Relaxed structures: P63/mmc MgMoN2(0001) on Fm-3m Li2O(111)

4 cells of MgMoN2(0001) on 3 of Li2O(111), with [11-20] along [1-21]; the film is strained by −3.8% and −3.8% in the plane and +1.7% along its normal. The learned potential PET-MAD placed the film on the substrate, for up to three pairs of terminations. DFT then relaxed up to 6 Å on each side of the interface, with the rest of the substrate held and the rest of the film rigid, and the same atoms of each slab alone.

The interface (42 Li, 20 Mg, 20 Mo, 40 N and 21 O atoms), relaxed in r2SCAN+rVV10:
143
Lattice="0 5.5906 0 -4.8416 -2.7953 0 0 0 57.6" pbc="T T F"
Li -4.84 -0.934 6.614
Li -3.226 1.861 6.614
Li -1.612 4.657 6.614
O -3.225 -0.001 7.242
O -4.839 2.794 7.242
O -1.611 2.794 7.242
Li -4.837 0.932 7.9
Li -1.61 0.932 7.9
Li -3.223 3.727 7.9
Li -3.227 -0.002 9.212
Li -1.614 2.793 9.212
Li 0 5.588 9.212
O -4.837 0.931 9.869
O -1.609 0.931 9.869
O -3.223 3.726 9.869
Li -4.84 -0.934 10.516
Li -3.227 1.862 10.516
Li -1.613 4.657 10.516
Li -3.228 -1.864 11.821
Li -1.614 0.932 11.821
Li 0 3.727 11.821
O -1.614 -0.932 12.48
O -3.228 1.863 12.48
O 0 1.864 12.48
Li -3.228 0 13.139
Li 0 0 13.139
Li -1.614 2.795 13.139
Li -1.614 -0.932 14.457
Li -3.228 1.863 14.457
Li 0 1.864 14.457
O -3.228 0 15.115
O 0 0 15.115
O -1.614 2.795 15.115
Li -3.228 -1.864 15.774
Li -1.614 0.932 15.774
Li 0 3.727 15.774
Li -3.228 0 17.092
Li 0 0 17.092
Li -1.614 2.795 17.092
O -3.228 -1.863 17.751
O -1.614 0.932 17.751
O 0 3.727 17.751
Li -1.614 -0.932 18.41
Li -3.228 1.863 18.41
Li 0 1.864 18.41
Li -3.224 -1.859 19.733
Li -1.638 0.938 19.729
Li -0.019 3.724 19.698
O -1.644 -0.929 20.373
O -3.234 1.872 20.381
O -0.014 1.861 20.397
Li -3.322 0.031 21.048
Li -0.021 5.564 20.988
Li -1.569 2.793 21.071
Li -1.726 -0.733 22.284
Li -3.203 2.034 22.345
Li -4.836 -1.169 22.502
O -0.073 5.452 22.916
O -3.263 0.026 23.069
O -1.609 2.739 23.08
Li -0.043 3.702 23.195
Mg -2.181 1.133 24.491
Mg -2.296 3.908 24.578
Li -4.679 2.579 24.817
Li -4.598 -0.308 24.926
N -3.039 2.506 25.826
N -0.623 3.923 25.823
N -3 -0.272 25.873
N -0.63 1.127 25.86
Mo -3.843 1.122 27.145
Mo -3.842 -1.674 27.157
Mo -1.414 -0.274 27.168
Mo -1.423 2.522 27.153
N -3.037 -0.274 28.471
N -0.612 1.126 28.472
N -3.039 2.518 28.464
N -0.61 3.916 28.466
Mg -4.649 -0.274 29.816
Mg -2.23 1.123 29.814
Mg -4.65 2.52 29.815
Mg -2.23 3.918 29.814
N -3.843 -1.672 31.169
N -1.423 -0.275 31.169
N -3.843 1.123 31.169
N -1.423 2.521 31.169
Mo -3.038 -0.275 32.48
Mo -0.617 1.123 32.48
Mo -3.038 2.52 32.48
Mo -0.617 3.918 32.48
N -3.844 -1.673 33.789
N -1.423 -0.275 33.789
N -3.844 1.122 33.789
N -1.423 2.52 33.789
Mg -4.65 -0.275 35.148
Mg -2.229 1.123 35.148
Mg -4.65 2.52 35.148
Mg -2.229 3.918 35.148
N -3.035 -0.274 36.509
N -0.615 1.123 36.509
N -3.035 2.521 36.509
N -0.615 3.918 36.509
Mo -3.84 -1.674 37.818
Mo -1.42 -0.276 37.818
Mo -3.84 1.122 37.818
Mo -1.42 2.519 37.818
N -3.035 -0.275 39.127
N -0.614 1.122 39.127
N -3.035 2.52 39.127
N -0.614 3.918 39.127
Mg -4.649 -0.275 40.489
Mg -2.228 1.122 40.489
Mg -4.649 2.52 40.489
Mg -2.228 3.918 40.489
N -3.843 -1.672 41.847
N -1.423 -0.275 41.847
N -3.843 1.123 41.847
N -1.423 2.521 41.847
Mo -3.038 -0.275 43.158
Mo -0.617 1.123 43.158
Mo -3.038 2.52 43.158
Mo -0.617 3.918 43.158
N -3.844 -1.673 44.468
N -1.423 -0.275 44.468
N -3.844 1.122 44.468
N -1.423 2.52 44.468
Mg -4.652 -0.274 45.835
Mg -2.225 1.124 45.831
Mg -4.652 2.521 45.835
Mg -2.225 3.919 45.831
N -3.025 -0.276 47.157
N -0.622 1.122 47.188
N -3.025 2.519 47.157
N -0.622 3.917 47.188
Mo -3.829 -1.676 48.457
Mo -1.429 -0.278 48.511
Mo -3.829 1.119 48.457
Mo -1.429 2.517 48.511
N -3.041 -0.277 49.72
N -3.041 2.518 49.72
N -0.603 1.12 49.774
N -0.603 3.916 49.774
Mg -4.617 -0.276 51.01
Mg -4.617 2.519 51.01

The strained slab of P63/mmc MgMoN2(0001) alone (20 Mg, 20 Mo and 40 N atoms), relaxed in r2SCAN+rVV10:
80
Lattice="0 5.5906 0 -4.8416 -2.7953 0 0 0 40.32" pbc="T T F"
Mg -2.273 1.14 7.019
Mg -2.273 3.936 7.019
N -3.089 -0.257 8.205
N -3.089 2.538 8.205
N -0.7 1.14 8.265
N -0.7 3.935 8.265
Mo -3.926 -1.655 9.466
Mo -1.484 -0.258 9.518
Mo -3.926 1.14 9.466
Mo -1.484 2.537 9.518
N -3.118 -0.258 10.796
N -0.674 1.14 10.82
N -3.118 2.538 10.796
N -0.674 3.935 10.82
Mg -2.303 1.14 12.143
Mg -2.303 3.935 12.143
Mg -4.717 -0.258 12.152
Mg -4.717 2.538 12.152
N -3.913 -1.655 13.511
N -1.493 -0.258 13.511
N -3.913 1.14 13.511
N -1.493 2.538 13.511
Mo -3.108 -0.258 14.822
Mo -0.687 1.14 14.822
Mo -3.108 2.538 14.822
Mo -0.687 3.935 14.822
N -3.914 -1.656 16.131
N -1.493 -0.258 16.131
N -3.914 1.139 16.131
N -1.493 2.537 16.131
Mg -4.721 -0.258 17.49
Mg -2.3 1.14 17.49
Mg -4.721 2.538 17.49
Mg -2.3 3.935 17.49
N -3.106 -0.257 18.851
N -0.685 1.14 18.851
N -3.106 2.538 18.851
N -0.685 3.936 18.851
Mo -3.911 -1.656 20.16
Mo -1.49 -0.259 20.16
Mo -3.911 1.139 20.16
Mo -1.49 2.537 20.16
N -3.105 -0.258 21.469
N -0.685 1.14 21.469
N -3.105 2.537 21.469
N -0.685 3.935 21.469
Mg -4.719 -0.258 22.83
Mg -2.299 1.14 22.83
Mg -4.719 2.537 22.83
Mg -2.299 3.935 22.83
N -3.913 -1.655 24.189
N -1.493 -0.258 24.189
N -3.913 1.14 24.189
N -1.493 2.538 24.189
Mo -3.108 -0.258 25.5
Mo -0.687 1.14 25.5
Mo -3.108 2.538 25.5
Mo -0.687 3.935 25.5
N -3.914 -1.656 26.809
N -1.493 -0.258 26.809
N -3.914 1.139 26.809
N -1.493 2.537 26.809
Mg -4.723 -0.257 28.177
Mg -2.295 1.141 28.173
Mg -4.723 2.538 28.177
Mg -2.295 3.936 28.173
N -3.095 -0.259 29.499
N -0.692 1.139 29.53
N -3.095 2.537 29.499
N -0.692 3.934 29.53
Mo -3.9 -1.659 30.799
Mo -3.9 1.136 30.799
Mo -1.499 -0.261 30.852
Mo -1.499 2.534 30.852
N -3.112 -0.26 32.061
N -0.673 1.137 32.116
N -3.112 2.536 32.061
N -0.673 3.933 32.116
Mg -4.687 -0.259 33.352
Mg -4.687 2.536 33.352
